Relaxed structures from a DFT study of interstitial H near the interface of nitrided SiO2 on 4H-SiC(11-20)

They can include metastable forms and reference structures, such as a clean host or a free molecule. Learned potentials proposed many of the starting structures, and made any amorphous part.

A periodic cell (C68H5N12O60Si107, charge +1), relaxed in HSE06:
252
Lattice="10.6618 0 0 0 10.0772 0 0.2082 1.0451 27.3764" pbc="T T T"
Si 6.606 3.153 0.315
Si 2.644 0.157 0.61
C 2.769 2.133 0.564
Si 0.97 2.89 0.637
Si 8.003 0.407 0.726
Si 9.964 5.403 0.687
Si 6.197 7.835 0.736
C 6.281 9.723 0.748
Si 4.574 5.317 0.789
Si 0.945 7.849 0.782
N 7.891 2.218 0.853
N 0.884 4.649 0.854
N 6.26 4.695 0.853
N 4.628 7.048 0.934
N 10.017 7.147 0.908
N 1.011 9.613 0.864
H 5.605 2.109 1.354
C 0.056 2.138 2.13
C 8.947 4.684 2.13
Si 0.081 0.247 2.181
Si 3.541 2.743 2.232
Si 8.942 2.804 2.193
C 3.596 4.638 2.222
Si 1.818 5.276 2.214
Si 7.195 5.319 2.231
C 1.871 7.149 2.231
C 7.212 7.191 2.169
Si 3.635 7.742 2.237
Si 8.988 7.813 2.189
C 3.596 9.633 2.153
C 8.957 9.725 2.154
Si 5.343 0.186 2.286
C 5.259 2.059 2.376
Si 2.705 0.214 3.732
Si 8.069 0.243 3.746
C 2.671 2.116 3.744
C 8.068 2.149 3.727
Si 0.91 2.756 3.741
C 6.287 4.662 3.742
Si 9.832 5.295 3.74
C 0.928 9.688 3.747
Si 6.289 2.771 3.773
C 0.939 4.647 3.752
Si 4.495 5.275 3.776
C 4.52 7.17 3.78
C 9.83 7.194 3.753
Si 0.957 7.795 3.767
Si 6.303 7.787 3.763
C 6.293 9.666 3.769
Si 0.056 0.239 5.295
Si 5.392 0.236 5.297
C 0.042 2.133 5.278
C 5.384 2.135 5.282
Si 3.598 2.75 5.286
Si 8.939 2.761 5.293
C 3.606 4.639 5.29
C 8.941 4.65 5.269
Si 1.829 5.276 5.295
Si 7.169 5.281 5.298
C 1.842 7.172 5.291
C 7.18 7.168 5.287
Si 3.62 7.796 5.306
Si 8.95 7.801 5.297
C 3.611 9.686 5.272
C 8.942 9.69 5.28
C 2.715 2.132 6.82
C 8.044 2.137 6.819
Si 0.938 2.757 6.823
Si 6.268 2.76 6.829
C 0.942 4.645 6.821
C 6.274 4.647 6.82
Si 4.497 5.276 6.832
Si 9.832 5.28 6.822
C 4.505 7.172 6.831
C 9.838 7.174 6.82
Si 0.951 7.797 6.829
Si 6.28 7.797 6.825
C 0.945 9.686 6.827
C 6.276 9.685 6.821
Si 2.719 10.316 6.825
Si 8.052 10.319 6.826
C 5.378 2.136 8.349
C 1.841 7.172 8.35
C 7.173 7.173 8.345
C 10.711 2.132 8.353
Si 3.603 2.758 8.369
Si 8.936 2.757 8.366
C 3.606 4.647 8.357
C 8.939 4.646 8.351
Si 1.831 5.278 8.362
Si 7.166 5.281 8.361
Si 3.615 7.798 8.37
Si 8.947 7.797 8.358
C 3.609 9.688 8.358
C 8.944 9.686 8.354
Si 5.385 10.319 8.358
Si 10.719 10.316 8.375
C 2.71 2.134 9.906
C 8.041 2.135 9.898
Si 0.932 2.752 9.9
Si 6.266 2.762 9.887
C 0.938 4.641 9.888
C 6.273 4.65 9.888
Si 4.5 5.281 9.894
Si 9.825 5.274 9.897
C 4.513 7.177 9.898
C 9.842 7.169 9.88
Si 0.957 7.794 9.888
Si 6.287 7.8 9.884
C 0.947 9.683 9.916
C 6.279 9.687 9.877
Si 2.722 10.315 9.909
Si 8.056 10.318 9.898
C 5.38 2.147 11.41
C 10.702 2.127 11.428
C 8.923 4.639 11.434
C 3.619 4.655 11.423
Si 1.834 5.267 11.421
Si 7.152 5.285 11.43
C 1.853 7.173 11.402
C 7.181 7.181 11.403
Si 3.633 7.798 11.445
Si 8.967 7.799 11.417
C 3.613 9.695 11.446
C 8.942 9.69 11.431
Si 5.399 10.323 11.41
Si 8.919 2.745 11.454
Si 3.592 2.764 11.452
Si 10.718 10.307 11.472
Si 9.845 5.283 12.946
C 9.893 7.169 12.938
C 6.297 9.692 12.943
C 2.665 2.144 13.026
C 8.018 2.126 13.025
Si 0.889 2.719 12.997
Si 6.25 2.77 12.966
C 0.929 4.623 12.959
C 6.266 4.66 13.002
Si 4.481 5.289 12.985
C 4.557 7.171 13.002
Si 0.999 7.788 12.958
Si 6.323 7.796 12.962
Si 2.707 10.337 12.994
Si 8.073 10.298 13
C 0.952 9.677 13.067
N 5.22 2.141 14.234
N 2.019 7.103 14.214
N 10.571 2.002 14.303
N 3.488 4.624 14.29
N 7.33 7.136 14.25
N 9.014 9.577 14.329
Si 1.882 5.372 14.39
Si 7.245 5.382 14.449
Si 8.94 7.816 14.415
Si 5.348 10.458 14.36
Si 8.993 2.767 14.519
Si 3.643 2.875 14.455
C 9 4.67 14.53
Si 3.589 7.822 14.465
C 3.651 9.687 14.466
Si 10.598 10.33 14.554
H 3.143 10.043 15.371
O 6.341 10.125 15.578
O 0.917 5.16 15.704
O 9.646 7.113 15.722
H 8.415 2.271 15.785
O 6.463 4.942 15.792
Si 9.982 5.508 15.899
O 4.168 7.323 15.895
O 3.153 2.527 15.984
O 0.437 9.91 16.075
O 4.157 4.683 17.106
Si 5.736 5.055 17.21
Si 6.377 10.017 17.16
Si 3.339 3.325 17.4
O 9.549 5.08 17.398
Si 4.624 7.596 17.416
O 5.115 9.121 17.607
O 7.745 9.329 17.603
Si 0.525 9.977 17.708
O 6.403 1.41 17.775
O 5.828 6.569 17.751
O 0.402 1.446 18.123
O 1.905 3.577 18.07
O 6.407 4.004 18.229
O 1.937 9.423 18.27
O 4.222 2.515 18.498
O 3.418 7.333 18.455
O 10.061 9.164 18.557
Si 5.828 2.576 18.701
Si 0.943 2.671 19
Si 9.873 5.032 18.976
Si 8.515 9.292 19.011
O 0.437 6.04 19.325
Si 2.738 8.5 19.335
O 10.316 3.544 19.421
O 7.897 8.036 19.816
O 8.622 5.502 19.902
O 8.257 10.597 19.947
O 3.936 9.304 20.06
O 6.306 2.348 20.212
O 1.796 2.182 20.281
O 1.792 7.899 20.506
Si 0.664 6.783 20.745
Si 8.443 6.869 20.769
Si 7.196 1.22 20.952
O 9.908 7.394 21.245
Si 4.554 9.786 21.462
O 6.132 10.17 21.452
Si 2.347 1.845 21.739
O 3.729 1.038 21.831
O 1.036 5.713 21.913
O 7.484 6.628 22.046
O 8.041 1.975 22.12
O 1.175 0.993 22.481
O 4.311 8.601 22.538
O 2.666 3.17 22.625
O 9.68 4.118 22.671
Si 8.317 3.284 23.032
O 6.999 4.23 22.956
Si 0.184 5.157 23.169
Si 6.842 5.808 23.29
O 5.308 6.317 23.56
Si 4.936 7.893 23.834
O 10.186 6.356 24.007
O 6.391 8.527 24.078
Si 1.031 10.86 24.07
Si 2.326 3.396 24.182
O 1.213 4.543 24.247
O 1.899 9.599 24.54
O 10.144 10.744 24.454
O 8.555 2.793 24.573
O 7.682 5.979 24.691
O 1.672 2.066 24.824
O 7.559 10.523 25.018
O 3.61 3.761 25.091
Si 9.094 6.66 25.124
O 4.003 8.229 25.132
O 8.88 8.256 25.075
Si 8.887 1.34 25.181
Si 7.428 8.939 25.207
Si 2.849 9.178 25.768
Si 4.056 4.025 26.604
O 9.503 6.118 26.607
O 6.905 8.439 26.648
O 3.402 10.487 26.628
O 5.692 3.583 26.716
O 9.137 1.341 26.777
H 0.453 3.614 26.773
O 4.142 5.64 26.849
O 1.898 8.377 26.808
H 5.926 11.102 27.244

A periodic cell (C68H5N12O60Si107, net moment 1 μB), relaxed in HSE06:
252
Lattice="10.6618 0 0 0 10.0772 0 0.2082 1.0451 27.3764" pbc="T T T"
Si 2.638 0.161 0.625
C 2.75 2.124 0.583
Si 7.982 0.434 0.736
Si 0.963 2.878 0.654
Si 9.965 5.397 0.691
Si 6.189 7.826 0.736
C 6.277 9.707 0.743
N 6.256 4.675 0.838
Si 4.606 5.282 0.79
Si 0.938 7.845 0.79
N 7.86 2.194 0.884
N 0.881 4.641 0.862
N 4.622 7.034 0.932
N 10.014 7.142 0.917
N 1.004 9.606 0.871
H 5.764 2.369 1.502
C 0.041 2.131 2.144
C 8.938 4.671 2.122
Si 0.067 0.242 2.184
Si 3.559 2.731 2.237
Si 8.901 2.781 2.175
C 3.594 4.629 2.228
Si 1.824 5.265 2.213
Si 7.169 5.285 2.194
C 1.871 7.142 2.234
C 7.206 7.176 2.17
Si 3.638 7.735 2.229
Si 8.975 7.807 2.19
C 3.598 9.629 2.156
C 8.949 9.716 2.158
Si 5.349 0.216 2.262
C 5.263 2.062 2.397
Si 2.704 0.208 3.728
Si 8.059 0.241 3.742
C 8.055 2.143 3.747
Si 0.904 2.746 3.737
C 6.282 4.65 3.747
Si 9.821 5.282 3.726
C 2.666 2.109 3.752
Si 6.266 2.756 3.788
C 0.933 4.64 3.754
Si 4.494 5.263 3.769
C 4.516 7.161 3.781
C 9.825 7.183 3.755
Si 0.951 7.787 3.763
Si 6.299 7.782 3.752
C 0.925 9.679 3.751
C 6.284 9.662 3.764
Si 0.05 0.233 5.291
Si 5.388 0.23 5.291
C 5.376 2.126 5.314
C 10.698 2.126 5.285
Si 3.593 2.74 5.286
Si 8.93 2.753 5.29
C 3.601 4.631 5.295
C 8.937 4.643 5.27
Si 1.825 5.266 5.288
Si 7.162 5.272 5.287
C 1.839 7.163 5.293
C 7.175 7.162 5.287
Si 3.617 7.788 5.299
Si 8.945 7.793 5.291
C 3.607 9.678 5.275
C 8.937 9.682 5.284
C 2.708 2.125 6.828
C 8.04 2.13 6.829
Si 0.933 2.749 6.82
Si 6.263 2.752 6.835
C 0.938 4.638 6.823
C 6.271 4.641 6.824
Si 4.494 5.268 6.826
Si 9.827 5.273 6.814
C 4.502 7.164 6.833
C 9.834 7.167 6.822
Si 0.947 7.79 6.823
Si 6.277 7.789 6.818
C 0.941 9.679 6.83
C 6.273 9.677 6.824
Si 2.716 10.309 6.82
Si 8.048 10.313 6.822
C 7.17 7.167 8.347
C 5.374 2.129 8.362
C 10.708 2.126 8.358
Si 3.599 2.751 8.366
Si 8.932 2.751 8.364
C 3.603 4.641 8.36
C 8.936 4.64 8.352
Si 1.828 5.271 8.355
Si 7.162 5.275 8.355
C 1.838 7.166 8.351
Si 3.612 7.792 8.364
Si 8.945 7.79 8.352
C 3.606 9.681 8.36
C 8.941 9.68 8.357
Si 5.383 10.313 8.353
Si 10.716 10.31 8.371
C 2.707 2.128 9.91
C 8.038 2.129 9.903
Si 0.928 2.747 9.897
Si 6.262 2.757 9.888
C 0.936 4.636 9.889
C 6.271 4.645 9.89
Si 4.497 5.275 9.889
Si 9.822 5.268 9.89
C 4.51 7.171 9.899
C 9.84 7.163 9.881
Si 0.955 7.788 9.883
Si 6.286 7.794 9.879
C 0.945 9.678 9.918
C 6.277 9.682 9.878
Si 2.72 10.31 9.904
Si 8.053 10.312 9.894
C 5.378 2.142 11.415
C 10.7 2.122 11.43
Si 3.589 2.759 11.449
C 8.921 4.634 11.434
C 3.617 4.651 11.424
Si 1.832 5.262 11.416
Si 7.15 5.28 11.426
C 1.852 7.169 11.402
C 7.179 7.176 11.404
Si 3.631 7.793 11.44
Si 8.965 7.794 11.412
C 3.611 9.69 11.447
C 8.94 9.685 11.432
Si 5.397 10.318 11.406
Si 8.916 2.74 11.452
Si 10.716 10.303 11.468
Si 9.843 5.279 12.94
C 9.892 7.165 12.938
C 6.295 9.688 12.942
C 2.662 2.14 13.027
C 8.016 2.121 13.027
Si 0.886 2.715 12.994
Si 6.247 2.766 12.966
C 0.928 4.619 12.958
C 6.264 4.656 13.002
Si 4.479 5.285 12.981
C 4.556 7.167 13.003
Si 0.998 7.784 12.954
Si 6.322 7.792 12.958
Si 2.705 10.333 12.991
Si 8.072 10.294 12.997
C 0.951 9.673 13.067
N 5.218 2.138 14.238
N 2.018 7.1 14.215
N 10.57 1.999 14.304
N 3.488 4.621 14.291
N 7.329 7.134 14.251
N 9.013 9.573 14.331
Si 1.881 5.368 14.385
Si 7.244 5.379 14.444
Si 8.939 7.812 14.411
Si 5.345 10.454 14.355
Si 8.991 2.763 14.516
Si 3.64 2.871 14.453
C 8.999 4.666 14.527
Si 3.588 7.819 14.462
C 3.649 9.684 14.464
Si 10.597 10.328 14.551
H 3.14 10.039 15.369
O 6.338 10.121 15.574
O 0.918 5.157 15.701
O 9.645 7.109 15.72
H 8.416 2.272 15.786
O 6.464 4.94 15.789
Si 9.982 5.503 15.892
O 4.166 7.329 15.898
O 3.148 2.529 15.984
O 0.438 9.915 16.075
O 4.157 4.686 17.104
Si 5.736 5.056 17.206
Si 6.383 10.022 17.154
Si 3.337 3.329 17.398
O 9.552 5.071 17.39
Si 4.629 7.599 17.417
O 5.128 9.122 17.612
O 7.76 9.349 17.591
O 5.832 6.57 17.746
Si 0.534 9.983 17.707
O 6.401 1.418 17.763
O 0.421 1.451 18.128
O 1.909 3.585 18.077
O 6.406 4.007 18.225
O 1.946 9.421 18.262
O 4.222 2.517 18.493
O 3.427 7.337 18.46
O 10.069 9.175 18.557
Si 5.827 2.578 18.697
Si 0.952 2.677 19.012
Si 9.876 5.032 18.968
Si 8.52 9.303 19.005
O 0.438 6.041 19.315
Si 2.742 8.505 19.337
O 10.317 3.545 19.418
O 7.898 8.039 19.789
O 8.618 5.505 19.879
O 8.257 10.604 19.944
O 3.936 9.311 20.063
O 6.305 2.349 20.205
O 1.8 2.197 20.296
O 1.786 7.903 20.497
Si 0.66 6.783 20.739
Si 8.434 6.871 20.749
Si 7.199 1.229 20.954
O 9.9 7.395 21.225
O 6.135 10.176 21.447
Si 4.555 9.794 21.468
O 3.734 1.05 21.825
Si 2.348 1.854 21.76
O 1.035 5.715 21.901
O 7.456 6.632 22.002
O 8.046 1.995 22.107
O 1.179 0.99 22.486
O 4.309 8.608 22.537
O 2.665 3.172 22.648
O 9.676 4.142 22.668
O 7.001 4.243 22.95
Si 8.32 3.297 23.038
Si 0.186 5.173 23.172
Si 6.843 5.825 23.274
O 5.307 6.327 23.547
Si 4.933 7.9 23.841
O 10.206 6.395 23.985
O 6.388 8.536 24.071
Si 1.021 10.861 24.08
Si 2.323 3.403 24.212
O 1.209 4.554 24.247
O 10.132 10.742 24.445
O 1.897 9.604 24.543
O 8.568 2.792 24.564
O 7.71 6.03 24.638
O 1.646 2.074 24.829
O 7.546 10.535 24.99
O 3.596 3.754 25.12
Si 9.114 6.695 25.113
O 3.993 8.236 25.128
O 8.884 8.288 25.065
Si 8.879 1.338 25.188
Si 7.422 8.952 25.208
Si 2.842 9.181 25.782
Si 4.082 3.999 26.641
O 9.547 6.153 26.581
O 6.901 8.441 26.638
O 3.389 10.489 26.634
O 9.119 1.318 26.777
O 5.658 3.531 26.779
H 0.437 3.61 26.793
O 1.884 8.377 26.808
O 4.127 5.625 26.859
H 5.927 11.108 27.245
Si 7.042 4.331 27.278

A periodic cell (C68H5N12O60Si107, charge -1), relaxed in HSE06:
252
Lattice="10.6618 0 0 0 10.0772 0 0.2082 1.0451 27.3764" pbc="T T T"
Si 2.634 0.18 0.622
C 2.725 2.131 0.585
Si 8.012 0.401 0.742
Si 0.956 2.877 0.66
Si 9.949 5.384 0.696
Si 6.198 7.808 0.723
C 6.309 9.673 0.706
Si 6.263 2.842 0.791
Si 4.583 5.285 0.786
Si 0.934 7.847 0.792
N 7.856 2.148 0.91
N 0.865 4.642 0.859
N 6.206 4.598 0.913
N 4.627 7.037 0.909
N 10.01 7.135 0.912
N 1.004 9.607 0.866
C 0.03 2.127 2.142
C 8.932 4.664 2.127
C 3.618 9.645 2.135
Si 0.073 0.239 2.185
Si 5.378 0.247 2.203
C 5.362 2.105 2.219
Si 8.9 2.771 2.191
C 3.553 4.668 2.19
Si 1.81 5.277 2.205
Si 7.165 5.281 2.209
C 1.87 7.155 2.23
C 7.207 7.167 2.156
Si 3.652 7.736 2.227
Si 8.976 7.797 2.192
C 8.961 9.698 2.165
Si 3.613 2.767 2.271
Si 2.711 0.209 3.714
Si 8.06 0.256 3.738
C 2.651 2.084 3.729
Si 0.91 2.744 3.727
Si 9.818 5.277 3.729
Si 6.287 7.783 3.737
C 0.93 9.676 3.748
C 6.286 9.677 3.734
C 8.046 2.153 3.756
Si 6.207 2.784 3.768
H 4.472 3.408 3.78
C 0.931 4.643 3.755
C 6.322 4.682 3.766
Si 4.487 5.185 3.77
C 4.519 7.146 3.772
C 9.825 7.178 3.756
Si 0.95 7.791 3.759
Si 3.644 2.789 5.199
Si 0.057 0.241 5.282
Si 5.397 0.227 5.278
C 0.041 2.133 5.281
C 5.405 2.096 5.328
Si 8.929 2.758 5.284
C 8.942 4.649 5.282
C 3.572 4.682 5.343
Si 1.818 5.281 5.295
Si 7.171 5.286 5.292
C 1.835 7.176 5.29
C 7.178 7.178 5.285
Si 3.625 7.784 5.281
Si 8.946 7.801 5.286
C 3.615 9.675 5.265
C 8.943 9.689 5.28
C 2.728 2.141 6.799
C 8.052 2.136 6.835
Si 0.954 2.755 6.805
Si 6.273 2.753 6.825
C 0.933 4.645 6.83
C 6.271 4.648 6.829
Si 4.491 5.286 6.832
Si 9.831 5.277 6.815
C 4.51 7.179 6.835
C 9.838 7.174 6.822
Si 0.952 7.802 6.815
Si 6.283 7.796 6.813
C 0.949 9.689 6.826
C 6.283 9.676 6.82
Si 2.727 10.331 6.8
Si 8.054 10.319 6.814
Si 3.603 2.757 8.339
Si 1.833 5.277 8.349
C 1.843 7.174 8.349
C 7.177 7.17 8.348
Si 8.95 7.797 8.346
Si 5.389 10.32 8.34
C 5.381 2.136 8.36
C 10.718 2.134 8.354
Si 8.943 2.757 8.358
C 3.607 4.648 8.37
C 8.938 4.646 8.357
Si 7.164 5.278 8.352
Si 3.618 7.804 8.354
C 3.611 9.692 8.354
C 8.948 9.686 8.356
Si 10.724 10.32 8.36
C 2.714 2.136 9.904
C 8.044 2.135 9.903
Si 0.936 2.753 9.887
Si 6.266 2.762 9.879
C 0.94 4.643 9.89
C 6.274 4.651 9.894
Si 4.5 5.28 9.887
Si 9.827 5.274 9.886
C 4.514 7.178 9.898
C 9.845 7.17 9.881
Si 0.961 7.795 9.876
Si 6.29 7.8 9.871
C 0.951 9.684 9.916
C 6.282 9.688 9.874
Si 2.726 10.319 9.892
Si 8.058 10.319 9.885
C 5.383 2.148 11.414
C 10.705 2.129 11.428
Si 8.921 2.746 11.445
Si 3.594 2.765 11.438
C 8.926 4.64 11.435
C 3.621 4.657 11.427
Si 1.836 5.268 11.411
Si 7.154 5.286 11.421
C 1.856 7.175 11.401
C 7.184 7.182 11.403
Si 3.636 7.8 11.432
Si 8.97 7.8 11.406
C 3.615 9.697 11.443
C 8.945 9.691 11.43
Si 5.402 10.324 11.397
Si 10.721 10.309 11.459
Si 9.847 5.284 12.936
C 9.896 7.17 12.937
Si 1.002 7.789 12.948
C 6.299 9.693 12.94
C 2.666 2.145 13.024
C 8.02 2.127 13.026
Si 0.891 2.72 12.988
Si 6.251 2.771 12.961
C 0.932 4.624 12.959
C 6.268 4.661 13.004
Si 4.482 5.29 12.978
C 4.56 7.172 13.002
Si 6.326 7.797 12.953
Si 2.71 10.338 12.982
Si 8.076 10.299 12.99
C 0.955 9.678 13.065
N 5.223 2.143 14.239
N 2.02 7.106 14.215
N 10.575 2.005 14.304
N 3.491 4.627 14.294
N 7.332 7.139 14.252
N 9.015 9.579 14.33
Si 5.348 10.459 14.348
Si 3.643 2.876 14.445
Si 1.884 5.373 14.382
Si 7.247 5.384 14.44
Si 8.943 7.817 14.406
Si 8.996 2.767 14.511
C 9.002 4.671 14.527
Si 3.591 7.824 14.455
C 3.652 9.689 14.46
Si 10.6 10.332 14.544
H 3.143 10.045 15.364
O 6.335 10.121 15.574
O 0.921 5.165 15.703
O 9.646 7.115 15.721
H 8.423 2.279 15.784
O 6.469 4.949 15.792
Si 9.984 5.509 15.887
O 4.165 7.333 15.896
O 3.15 2.531 15.98
O 0.436 9.918 16.075
O 4.156 4.688 17.107
Si 5.736 5.06 17.204
Si 6.376 10.021 17.153
Si 3.336 3.329 17.392
O 9.552 5.08 17.389
Si 4.623 7.601 17.414
O 5.119 9.125 17.613
O 7.746 9.339 17.597
O 5.826 6.572 17.75
Si 0.527 9.981 17.705
O 6.4 1.417 17.762
O 0.418 1.448 18.131
O 1.909 3.582 18.074
O 6.403 4.008 18.225
O 1.935 9.415 18.266
O 4.22 2.516 18.488
O 3.42 7.335 18.456
O 10.059 9.175 18.553
Si 5.825 2.577 18.694
Si 0.95 2.677 19.011
Si 9.874 5.036 18.966
Si 8.511 9.297 19.009
O 0.437 6.042 19.316
Si 2.735 8.499 19.339
O 10.314 3.547 19.411
O 7.892 8.036 19.798
O 8.618 5.507 19.881
O 8.25 10.602 19.941
O 3.93 9.305 20.061
O 6.301 2.348 20.202
O 1.796 2.198 20.295
O 1.785 7.894 20.501
Si 0.655 6.778 20.745
Si 8.431 6.868 20.761
Si 7.192 1.226 20.955
O 9.898 7.399 21.223
O 6.127 10.172 21.438
Si 4.547 9.788 21.469
O 3.729 1.048 21.814
Si 2.341 1.85 21.762
O 1.021 5.704 21.901
O 7.46 6.622 22.015
O 8.036 1.986 22.107
O 1.174 0.979 22.478
O 4.306 8.603 22.534
O 2.659 3.168 22.644
O 9.673 4.119 22.659
O 6.995 4.234 22.939
Si 8.312 3.287 23.045
Si 10.836 5.156 23.176
Si 6.836 5.813 23.29
O 5.301 6.328 23.54
Si 4.931 7.9 23.846
O 10.177 6.369 23.98
O 6.385 8.541 24.063
Si 1.012 10.853 24.077
Si 2.321 3.398 24.214
O 1.207 4.549 24.241
O 10.121 10.739 24.428
O 1.893 9.599 24.535
O 8.56 2.783 24.564
O 7.693 5.999 24.655
O 1.634 2.07 24.817
O 8.879 8.267 25.038
O 7.553 10.523 25.011
O 3.598 3.745 25.109
Si 9.096 6.671 25.125
O 3.987 8.242 25.122
Si 8.881 1.335 25.202
Si 7.423 8.937 25.209
Si 2.836 9.188 25.786
O 9.534 6.141 26.583
O 6.907 8.393 26.625
O 3.379 10.501 26.62
Si 4.041 3.988 26.651
O 9.157 1.317 26.78
O 5.599 3.477 26.828
H 0.416 3.619 26.801
O 4.126 5.618 26.84
O 1.876 8.38 26.802
H 5.971 11.076 27.201
